Relaxed structures from a DFT study of interstitial H in BAs (F-43m)

They can include metastable forms and reference structures, such as a clean host or a free molecule. Learned potentials proposed many of the starting structures, and made any amorphous part.

A periodic cell (As128B128H, charge +1), relaxed in DD-r2SCAN (10.7% exact exchange):
257
Lattice="-9.5466 9.5466 9.5466 9.5466 -9.5466 9.5466 9.5466 9.5466 -9.5466" pbc="T T T"
B 9.544 7.167 -7.162
B 7.157 9.55 -7.158
As 8.355 5.975 -5.97
As 5.963 8.359 -5.964
B 4.776 4.775 -4.773
B 9.539 4.769 -4.77
B 7.156 7.161 -4.773
B 11.931 7.159 -4.774
B 4.77 9.55 -4.77
B 9.544 9.547 -4.773
As 3.581 3.579 -3.581
As 8.354 3.578 -3.572
As 13.14 3.579 -3.565
As 5.967 5.966 -3.578
As 10.739 5.968 -3.579
As 3.579 8.354 -3.579
As 8.352 8.353 -3.58
As 5.965 10.74 -3.579
As 3.58 13.126 -3.58
B 4.774 2.388 -2.386
B 9.549 2.384 -2.38
B 14.328 2.385 -2.377
B 2.387 4.774 -2.387
B 7.159 4.774 -2.384
B 11.933 4.772 -2.385
B 4.772 7.16 -2.386
B 9.544 7.159 -2.386
B 2.384 9.548 -2.386
B 7.158 9.546 -2.387
B 4.773 11.934 -2.385
B 2.389 14.323 -2.388
As 3.58 1.193 -1.193
As 8.352 1.192 -1.189
As 13.128 1.196 -1.188
As 1.194 3.58 -1.194
As 5.966 3.58 -1.192
As 10.74 3.581 -1.19
As 3.579 5.966 -1.194
As 8.353 5.966 -1.192
As 5.967 8.352 -1.194
As 10.739 8.352 -1.193
As 3.581 10.738 -1.194
As 8.352 10.739 -1.193
B 0 0.003 -0.002
B 4.773 0 0
B 9.544 0 0.003
B 14.318 0.005 0.004
B 2.387 2.387 -0.001
B 7.159 2.387 0.001
B 11.932 2.388 0.003
B 0 4.772 0
B 4.773 4.773 0.001
B 9.546 4.774 0.001
B 2.386 7.159 0.002
B 7.16 7.159 0.001
B 4.775 9.545 0.002
B 2.392 11.936 0.005
As 3.58 -1.193 1.194
As 8.352 -1.194 1.195
As 13.114 -1.182 1.193
As 17.898 -1.186 1.192
As 1.193 1.195 1.193
As 5.966 1.193 1.194
As 10.736 1.196 1.195
As 15.513 1.196 1.195
As -1.193 3.58 1.194
As 3.58 3.579 1.193
As 8.353 3.58 1.194
As 13.126 3.581 1.195
As 1.194 5.963 1.193
As 5.97 5.962 1.193
As 10.741 5.968 1.194
As -1.192 8.346 1.195
As 3.594 8.338 1.194
As 8.354 8.353 1.193
As 1.233 10.698 1.19
As 5.969 10.739 1.193
As 3.586 13.125 1.195
As 1.197 15.522 1.201
H -0.806 12.303 2.015
B 4.773 -2.388 2.386
B 9.544 -2.386 2.389
B 14.296 -2.364 2.396
B 2.385 0 2.385
B 7.158 -0.001 2.387
B 11.926 0.007 2.39
B -0.002 2.386 2.385
B 4.772 2.385 2.385
B 9.545 2.388 2.387
B 14.319 2.388 2.388
B -2.388 4.772 2.387
B 2.386 4.77 2.386
B 7.161 4.771 2.386
B 11.933 4.775 2.387
B 0.002 7.154 2.39
B 4.781 7.151 2.388
B 9.547 7.161 2.386
B -2.376 9.542 2.387
B 2.413 9.519 2.399
B 7.162 9.547 2.386
B 4.778 11.931 2.389
B 2.392 14.315 2.384
B 0.184 11.745 2.575
As 3.581 -3.579 3.582
As 8.352 -3.58 3.582
As 13.122 -3.579 3.583
As 1.193 -1.19 3.581
As 5.965 -1.194 3.58
As 10.738 -1.193 3.581
As -1.194 1.195 3.581
As 3.578 1.193 3.578
As 8.352 1.193 3.579
As 13.125 1.195 3.581
As -3.581 3.58 3.581
As 1.189 3.579 3.577
As 5.966 3.578 3.577
As 10.74 3.581 3.579
As -1.195 5.963 3.581
As 3.581 5.961 3.578
As 8.354 5.967 3.577
As 1.202 8.335 3.588
As -3.581 8.351 3.582
As 5.97 8.353 3.578
As 3.592 10.734 3.586
As 1.233 13.13 3.622
As -1.184 10.667 3.653
B 4.775 -4.775 4.776
B 9.546 -4.772 4.774
B 7.158 -2.387 4.774
B 11.93 -2.385 4.777
B 4.77 -0.003 4.77
B 9.544 0 4.773
B -2.389 2.387 4.774
B 2.379 2.384 4.767
B 7.157 2.385 4.77
B 11.932 2.389 4.773
B -4.774 4.774 4.774
B -0.002 4.77 4.773
B 4.771 4.769 4.769
B 9.547 4.775 4.77
B 2.393 7.148 4.779
B -2.386 7.156 4.776
B 7.162 7.162 4.768
B -4.773 9.548 4.772
B 0.02 9.499 4.822
B 4.78 9.542 4.778
B -2.376 11.933 4.778
B 2.413 11.921 4.801
As 8.354 -5.966 5.967
As 5.967 -3.579 5.968
As 10.739 -3.58 5.968
As 3.579 -1.194 5.967
As 8.352 -1.193 5.967
As 1.191 1.193 5.967
As 5.963 1.191 5.961
As 10.74 1.193 5.964
As -1.195 3.578 5.967
As 3.567 3.58 5.955
As 8.351 3.581 5.959
As -3.581 5.964 5.968
As 1.19 5.961 5.969
As 5.96 5.974 5.954
As 10.742 5.967 5.963
As -1.194 8.328 5.992
As -5.966 8.354 5.967
As 3.58 8.352 5.968
As 8.352 8.36 5.96
As -3.581 10.739 5.969
As 1.202 10.732 5.985
As 5.97 10.742 5.968
B 4.75 2.378 7.138
B 7.151 4.779 7.141
B 9.556 7.175 7.145
B 9.548 -7.159 7.159
B 7.16 -4.774 7.161
B 4.772 -2.387 7.16
B 9.544 -2.387 7.161
B 2.384 -0.003 7.159
B 7.156 0 7.159
B -0.002 2.385 7.16
B 9.544 2.389 7.153
B -2.387 4.772 7.161
B 2.38 4.769 7.158
B 0.001 7.145 7.175
B -4.773 7.16 7.16
B 4.771 7.161 7.159
B -7.158 9.549 7.158
B -2.386 9.544 7.164
B 2.393 9.541 7.172
B 7.162 9.552 7.158
As 8.355 1.197 8.346
As 5.92 3.599 8.308
As 10.743 3.573 8.345
As 3.565 5.974 8.346
As 8.335 5.999 8.321
As 5.96 8.366 8.347
As 8.354 -8.35 8.353
As 5.97 -5.966 8.358
As 3.579 -3.579 8.354
As 8.353 -3.581 8.354
As 5.967 -1.195 8.354
As 10.739 -1.194 8.353
As 3.575 1.191 8.353
As -3.58 3.579 8.354
As 1.19 3.578 8.354
As -5.965 5.966 8.354
As -1.195 5.958 8.362
As -8.351 8.358 8.353
As -3.581 8.352 8.356
As 1.19 8.352 8.359
B 7.161 -7.159 9.549
B 4.773 -4.774 9.547
B 2.387 -2.386 9.546
B 7.159 -2.389 9.547
B -0.001 -0.001 9.546
B 4.776 0 9.546
B -2.387 2.386 9.547
B 2.383 2.385 9.546
B 7.106 2.387 9.489
B -4.771 4.774 9.547
B 4.751 4.782 9.538
B 9.571 4.812 9.508
B -7.157 7.161 9.544
B -2.387 7.159 9.549
B 7.151 7.179 9.541
B 9.539 -0.003 9.551
B -0.001 4.768 9.552
B 2.38 7.162 9.551
As 8.143 3.799 10.522
As 5.966 -3.581 10.74
As 3.581 -1.192 10.741
As 1.192 1.192 10.74
As 5.965 1.2 10.746
As -1.194 3.577 10.743
As 3.572 3.582 10.738
As -3.58 5.966 10.741
As 1.19 5.966 10.743
As 5.92 6.012 10.722
B 4.774 -2.387 11.932
B 2.387 0 11.932
B 0 2.386 11.934
B 4.767 2.389 11.931
B -2.386 4.773 11.934
B 2.383 4.775 11.935
B 7.106 4.831 11.933
As 3.58 -3.58 13.127
As 1.194 -1.193 13.126
As -1.193 1.194 13.126
As 3.578 1.193 13.127
As -3.578 3.58 13.128
As 1.192 3.58 13.128
As 5.965 3.574 13.12
B 2.389 -2.385 14.318
B 0.002 0.003 14.317
B -2.385 2.387 14.32
B 2.387 2.388 14.32
As 1.194 1.195 15.513

A periodic cell (As128B128H, net moment 1 μB), relaxed in DD-r2SCAN (10.7% exact exchange):
257
Lattice="-9.5466 9.5466 9.5466 9.5466 -9.5466 9.5466 9.5466 9.5466 -9.5466" pbc="T T T"
B 9.546 9.545 -9.547
As 10.735 8.353 -5.964
As 8.348 10.735 -5.969
As 5.966 13.122 -5.964
B 14.316 4.775 -4.771
B 7.15 7.115 -4.818
B 11.93 7.161 -4.772
B 9.53 9.542 -4.77
B 7.155 11.917 -4.77
B 4.774 14.317 -4.772
As 13.124 3.582 -3.579
As 5.956 5.95 -3.59
As 10.735 5.969 -3.58
As 8.327 8.295 -3.638
As 5.908 10.714 -3.638
As 3.582 13.122 -3.58
B 6.95 9.337 -2.596
B 4.773 2.384 -2.384
B 9.546 2.386 -2.388
B 14.318 2.388 -2.387
B 7.155 4.769 -2.391
B 11.93 4.775 -2.387
B 4.727 7.115 -2.395
B 9.53 7.163 -2.391
B 4.775 11.917 -2.391
B 2.388 14.317 -2.387
H 7.645 10.032 -1.901
As 3.579 1.192 -1.192
As 8.351 1.194 -1.194
As 13.125 1.195 -1.195
As 17.898 1.192 -1.193
As 5.964 3.578 -1.193
As 10.738 3.581 -1.195
As 3.554 5.941 -1.196
As 8.348 5.964 -1.198
As 5.908 8.295 -1.219
As 3.577 10.735 -1.198
As 1.194 13.125 -1.195
B 4.772 -0.001 0.002
B 14.319 0.002 -0.003
B 2.384 2.384 0.001
B 7.158 2.386 0
B 11.93 2.388 -0.002
B 16.705 2.387 0
B -0.003 4.771 0.001
B 4.769 4.77 -0.001
B 9.544 4.775 -0.002
B 2.383 7.156 -0.001
B 7.155 7.163 -0.016
B -0.001 9.545 0
B 4.775 9.542 -0.015
B 2.387 11.931 -0.002
B 0.001 14.318 -0.002
As 3.577 -1.193 1.195
As 8.35 -1.191 1.193
As 1.191 1.192 1.195
As 5.964 1.194 1.194
As 10.73 1.194 1.184
As 15.511 1.194 1.192
As -1.195 3.578 1.195
As 3.578 3.578 1.195
As 8.351 3.581 1.192
As 13.124 3.582 1.191
As 1.191 5.965 1.195
As 5.966 5.969 1.189
As 10.737 5.969 1.191
As -1.194 8.351 1.194
As 3.582 8.353 1.189
As 8.351 8.361 1.188
As 1.194 10.738 1.192
As 5.974 10.738 1.188
As 3.582 13.124 1.191
As 1.194 15.511 1.191
B 4.77 -2.384 2.388
B 9.543 -2.38 2.39
B 2.383 0 2.389
B 7.157 0.001 2.388
B 11.916 0.001 2.371
B 16.702 -0.004 2.382
B -0.003 2.384 2.388
B 4.771 2.386 2.388
B 9.544 2.388 2.385
B 14.315 2.385 2.384
B -2.387 4.77 2.389
B 2.385 4.772 2.388
B 7.159 4.775 2.384
B 11.931 4.775 2.386
B -0.001 7.158 2.388
B 4.774 7.161 2.384
B 9.545 7.164 2.383
B -2.386 9.544 2.388
B 2.388 9.546 2.384
B 7.163 9.55 2.387
B 0 11.931 2.385
B 4.777 11.932 2.383
B 2.387 14.319 2.386
B -0.002 16.702 2.384
As 3.578 -3.579 3.581
As 8.352 -3.56 3.6
As 5.964 -1.191 3.583
As 10.734 -1.19 3.577
As 15.502 -1.204 3.564
As 3.577 1.194 3.583
As 8.351 1.195 3.579
As 13.1 1.191 3.554
As 1.191 3.578 3.583
As 5.967 3.582 3.578
As 10.737 3.582 3.578
As -1.193 5.964 3.583
As 3.58 5.967 3.578
As 8.353 5.969 3.578
As -3.578 8.351 3.583
As 1.195 8.354 3.578
As 5.968 8.355 3.578
As -1.192 10.738 3.579
As 3.582 10.741 3.578
As -3.578 13.121 3.577
As 1.194 13.124 3.578
As -1.197 15.487 3.554
B 14.274 -0.009 4.728
B 9.543 -4.77 4.78
B 7.158 -2.375 4.786
B 11.921 -2.392 4.768
B 4.771 0.002 4.775
B 9.543 0.002 4.774
B 2.382 2.386 4.778
B 7.159 2.388 4.772
B 11.929 2.385 4.769
B -0.001 4.77 4.778
B 4.775 4.775 4.771
B 9.546 4.775 4.772
B -2.386 7.158 4.775
B 2.387 7.162 4.771
B 7.161 7.161 4.771
B 11.934 7.157 4.776
B -4.762 9.545 4.786
B 0.001 9.546 4.772
B 4.774 9.548 4.771
B -2.385 11.93 4.774
B 2.387 11.933 4.772
B -0.002 14.317 4.769
As 8.35 -5.967 5.969
As 5.964 -3.578 5.969
As 10.734 -3.583 5.97
As 3.577 -1.192 5.969
As 8.351 -1.187 5.973
As 13.109 -1.204 5.956
As 1.187 1.191 5.975
As 5.966 1.195 5.967
As 10.737 1.194 5.965
As -1.196 3.574 5.975
As 3.583 3.584 5.967
As 8.353 3.581 5.965
As -3.579 5.964 5.969
As 1.197 5.97 5.967
As 5.969 5.969 5.965
As 10.741 5.964 5.968
As -5.965 8.351 5.969
As -1.193 8.353 5.967
As 3.582 8.356 5.965
As 8.354 8.353 5.967
As -3.574 10.738 5.973
As 1.193 10.74 5.965
As 5.966 10.741 5.967
As -5.97 13.121 5.97
As -1.194 13.125 5.965
B 7.157 -4.773 7.162
B 11.917 -4.789 7.161
B 4.771 -2.385 7.162
B 9.543 -2.387 7.162
B 2.386 0.003 7.164
B 7.159 0.002 7.163
B 11.928 -0.004 7.156
B 4.774 2.388 7.159
B 9.546 2.387 7.159
B 0.065 2.452 7.165
B -2.384 4.773 7.164
B 2.421 4.808 7.158
B 7.161 4.774 7.158
B -4.772 7.158 7.162
B 0.001 7.162 7.159
B 4.785 7.172 7.158
B 9.548 7.159 7.16
B -7.16 9.544 7.162
B -2.385 9.546 7.163
B 2.387 9.548 7.158
B 7.162 9.549 7.159
As 5.964 -5.966 8.354
As 10.73 -5.976 8.355
As 3.577 -3.577 8.354
As 8.351 -3.581 8.355
As 1.187 -1.185 8.351
As 5.966 -1.194 8.355
As 10.737 -1.195 8.354
As 3.584 1.196 8.356
As 8.353 1.192 8.352
As -3.573 3.574 8.351
As 1.245 3.632 8.36
As 5.968 3.58 8.351
As -5.964 5.964 8.354
As -1.191 5.971 8.356
As 3.599 5.986 8.353
As 8.354 5.966 8.352
As -8.353 8.351 8.354
As -3.581 8.353 8.355
As 1.192 8.356 8.351
As 5.972 8.359 8.352
As -0.898 1.489 8.65
B 4.771 -4.772 9.547
B 2.382 -2.382 9.546
B 7.159 -2.388 9.548
B 4.774 -0.001 9.548
B 7.16 2.382 9.542
B -4.77 4.77 9.546
B 4.779 4.777 9.544
B -7.159 7.158 9.547
B -2.388 7.162 9.548
B 2.389 7.166 9.544
B 7.162 7.16 9.544
B -0.005 9.548 9.542
B 0.065 0.005 9.612
B 2.404 2.395 9.555
B -2.382 2.452 9.613
B 0.008 4.791 9.555
As 5.967 -3.582 10.742
As 3.583 -1.193 10.745
As 5.968 1.191 10.74
As 3.592 3.585 10.745
As 8.354 3.571 10.731
As -3.581 5.971 10.745
As 1.198 5.979 10.745
As 5.969 5.964 10.734
As 3.577 8.356 10.734
As 8.353 8.351 10.738
As 1.245 1.2 10.793
As -1.187 3.632 10.793
B 4.775 -2.39 11.935
B 4.779 2.383 11.937
B 2.387 4.774 11.935
B 7.16 4.757 11.917
B 4.767 7.154 11.922
B 2.421 -0.002 11.968
B 0.008 2.395 11.952
B -2.389 4.808 11.968
As 3.58 -3.582 13.128
As 1.197 -1.193 13.131
As -1.191 1.196 13.131
As 3.599 1.193 13.146
As -3.581 3.584 13.131
As 1.198 3.585 13.139
As 3.577 5.965 13.125
B 0.001 -0.001 14.322
B -2.388 2.388 14.322
B 2.389 2.383 14.327
B 4.767 4.762 14.315
As 1.192 1.191 15.516
B -0.005 2.382 16.708

A periodic cell (As128B128H, charge -1), relaxed in DD-r2SCAN (10.7% exact exchange):
257
Lattice="-9.5466 9.5466 9.5466 9.5466 -9.5466 9.5466 9.5466 9.5466 -9.5466" pbc="T T T"
As 8.351 8.352 -8.352
B 9.506 7.148 -7.148
B 7.148 9.507 -7.148
As 8.352 5.953 -5.953
As 13.12 5.969 -5.969
As 10.724 8.344 -5.973
As 5.953 8.352 -5.953
As 8.343 10.724 -5.973
As 5.968 13.12 -5.969
B 4.77 4.77 -4.77
B 9.538 4.761 -4.761
B 7.154 7.154 -4.77
B 11.925 7.162 -4.776
B 4.761 9.539 -4.761
B 9.544 9.544 -4.775
B 7.161 11.925 -4.776
As 3.577 3.578 -3.578
As 8.354 3.573 -3.573
As 13.125 3.58 -3.58
As 5.964 5.965 -3.577
As 10.736 5.964 -3.58
As 3.572 8.354 -3.573
As 8.35 8.351 -3.581
As 5.963 10.737 -3.58
As 3.58 13.125 -3.58
B 4.779 2.385 -2.385
B 9.545 2.382 -2.382
B 14.318 2.387 -2.387
B 2.385 4.779 -2.385
B 7.161 4.772 -2.384
B 11.931 4.774 -2.387
B 4.772 7.161 -2.384
B 9.546 7.16 -2.387
B 2.381 9.546 -2.382
B 7.16 9.546 -2.387
B 4.773 11.931 -2.387
B 2.387 14.319 -2.387
As 3.589 1.194 -1.194
As 8.353 1.191 -1.191
As 13.129 1.191 -1.191
As 1.193 3.59 -1.194
As 5.97 3.583 -1.192
As 10.74 3.578 -1.193
As 3.583 5.971 -1.192
As 8.355 5.968 -1.193
As 1.191 8.354 -1.191
As 5.967 8.355 -1.193
As 3.578 10.74 -1.193
As 1.191 13.129 -1.191
H 1.096 1.096 -1.096
B 0.406 0.407 -0.407
B 4.777 0.001 -0.001
B 9.546 0.001 -0.001
B 14.322 -0.003 0.003
B 2.434 2.434 0.027
B 7.161 2.387 0.002
B 11.934 2.385 -0.001
B 16.695 2.384 0.002
B 0 4.777 -0.001
B 4.794 4.794 0.003
B 9.547 4.773 0
B 2.387 7.161 0.002
B 7.167 7.167 0.001
B 0 9.547 -0.001
B 4.773 9.548 0
B 2.385 11.935 -0.001
B -0.003 14.322 0.003
B 2.383 16.696 0.002
As 3.574 -1.191 1.191
As 8.352 -1.19 1.19
As 13.127 -1.196 1.196
As 1.243 1.243 1.226
As 5.967 1.195 1.195
As 10.741 1.193 1.193
As 15.519 1.177 1.203
As -1.192 3.574 1.191
As 3.615 3.615 1.199
As 8.354 3.581 1.194
As 13.129 3.576 1.192
As 1.195 5.967 1.195
As 5.979 5.979 1.195
As 10.741 5.965 1.193
As -1.19 8.353 1.19
As 3.58 8.355 1.194
As 8.356 8.357 1.194
As 1.192 10.741 1.193
As 5.965 10.741 1.193
As -1.196 13.128 1.196
As 3.575 13.129 1.192
As 1.177 15.52 1.203
B 4.768 -2.384 2.384
B 9.545 -2.379 2.379
B 14.316 -2.392 2.392
B 2.383 -0.002 2.397
B 7.16 0.002 2.387
B 11.933 0 2.387
B -0.003 2.384 2.397
B 4.78 2.393 2.391
B 9.547 2.386 2.386
B 14.322 2.379 2.385
B -2.384 4.769 2.384
B 2.392 4.78 2.391
B 7.163 4.776 2.389
B 11.935 4.769 2.383
B 0.002 7.16 2.387
B 4.776 7.164 2.389
B 9.548 7.16 2.386
B -2.38 9.546 2.379
B 2.385 9.548 2.386
B 7.159 9.549 2.386
B -0.001 11.934 2.387
B 4.769 11.936 2.383
B -2.393 14.316 2.392
B 2.378 14.322 2.385
As 8.352 -3.567 3.567
As 13.123 -3.582 3.582
As 5.963 -1.191 3.578
As 10.739 -1.192 3.579
As 3.582 1.193 3.583
As 8.353 1.194 3.581
As 13.126 1.19 3.583
As 1.193 3.582 3.583
As 5.971 3.582 3.585
As 10.741 3.578 3.579
As -1.191 5.964 3.578
As 3.582 5.972 3.585
As 8.355 5.968 3.583
As 13.128 5.961 3.575
As -3.568 8.352 3.567
As 1.194 8.354 3.581
As 5.968 8.356 3.583
As -1.192 10.74 3.579
As 3.578 10.741 3.579
As -3.582 13.123 3.582
As 1.19 13.127 3.583
As 5.961 13.129 3.575
B 4.769 -4.771 4.771
B 9.543 -4.752 4.752
B 7.157 -2.383 4.77
B 11.931 -2.385 4.774
B 4.774 0.003 4.775
B 9.546 0.001 4.774
B 2.387 2.387 4.775
B 7.163 2.389 4.778
B 11.933 2.385 4.773
B -4.771 4.769 4.771
B 0.003 4.775 4.775
B 4.776 4.776 4.777
B 9.549 4.771 4.772
B -2.383 7.158 4.77
B 2.389 7.164 4.778
B 7.162 7.163 4.778
B -4.753 9.544 4.752
B 0 9.547 4.774
B 4.771 9.55 4.772
B -2.386 11.931 4.774
B 2.384 11.934 4.773
As 8.347 -5.932 5.932
As -5.932 8.348 5.932
As 5.961 -3.575 5.965
As 10.738 -3.576 5.963
As 3.575 -1.192 5.964
As 8.352 -1.192 5.966
As 1.191 1.191 5.964
As 5.967 1.194 5.969
As 10.739 1.194 5.968
As -1.193 3.576 5.964
As 3.58 3.58 5.968
As 8.354 3.583 5.971
As -3.576 5.961 5.965
As 1.194 5.968 5.969
As 5.968 5.969 5.973
As 10.739 5.964 5.965
As -1.192 8.352 5.966
As 3.582 8.354 5.971
As 8.355 8.355 5.973
As -3.576 10.739 5.963
As 1.193 10.739 5.968
As 5.964 10.74 5.965
B 9.519 -7.112 7.112
B -7.113 9.519 7.112
B 7.155 -4.767 7.154
B 4.769 -2.383 7.158
B 9.545 -2.385 7.159
B 2.385 0.001 7.159
B 7.16 0.001 7.161
B 0 2.385 7.159
B 4.773 2.387 7.162
B 9.547 2.388 7.161
B -2.383 4.769 7.158
B 2.386 4.774 7.162
B 7.161 4.776 7.168
B 9.544 7.149 7.163
B -4.767 7.155 7.154
B 0.001 7.161 7.161
B 4.775 7.162 7.168
B -2.386 9.545 7.159
B 2.388 9.548 7.161
B 7.149 9.544 7.163
As 8.32 -8.303 8.304
As -8.304 8.321 8.304
As 5.964 -5.965 8.354
As 3.578 -3.579 8.352
As 8.351 -3.579 8.352
As 1.192 -1.193 8.352
As 5.965 -1.193 8.352
As -1.194 1.193 8.352
As 3.578 1.193 8.353
As 8.353 1.194 8.354
As -3.579 3.578 8.352
As 1.192 3.578 8.353
As 5.963 3.58 8.356
As -5.965 5.964 8.354
As -1.193 5.966 8.352
As 3.58 5.964 8.356
As 8.343 5.973 8.369
As 5.973 8.344 8.369
As -3.58 8.352 8.352
As 1.194 8.354 8.354
B 4.771 -4.772 9.543
B 2.385 -2.386 9.545
B 7.159 -2.386 9.544
B 0 0.001 9.546
B 4.773 0 9.546
B -2.387 2.386 9.545
B 2.381 2.382 9.548
B 7.16 2.387 9.547
B -4.772 4.771 9.543
B 0 4.773 9.546
B -2.387 7.16 9.544
B 2.387 7.16 9.547
B 4.761 4.761 9.554
B 7.148 7.148 9.587
As 5.968 -3.583 10.738
As 3.58 -1.194 10.739
As 1.191 1.191 10.74
As 5.967 1.193 10.738
As -1.195 3.581 10.739
As 3.572 3.573 10.739
As -3.583 5.968 10.738
As 1.193 5.968 10.738
As 5.953 5.953 10.741
B 4.776 -2.389 11.93
B 2.387 -0.002 11.932
B -0.002 2.387 11.932
B 4.772 2.384 11.932
B -2.389 4.776 11.93
B 2.384 4.772 11.932
As 1.195 -1.195 13.126
As -1.195 1.195 13.126
As 3.583 1.192 13.123
As 1.192 3.583 13.123
B 2.392 -2.391 14.313
B 0 0.001 14.316
B -2.392 2.393 14.313
B 2.385 2.385 14.314
As 1.193 1.194 15.504
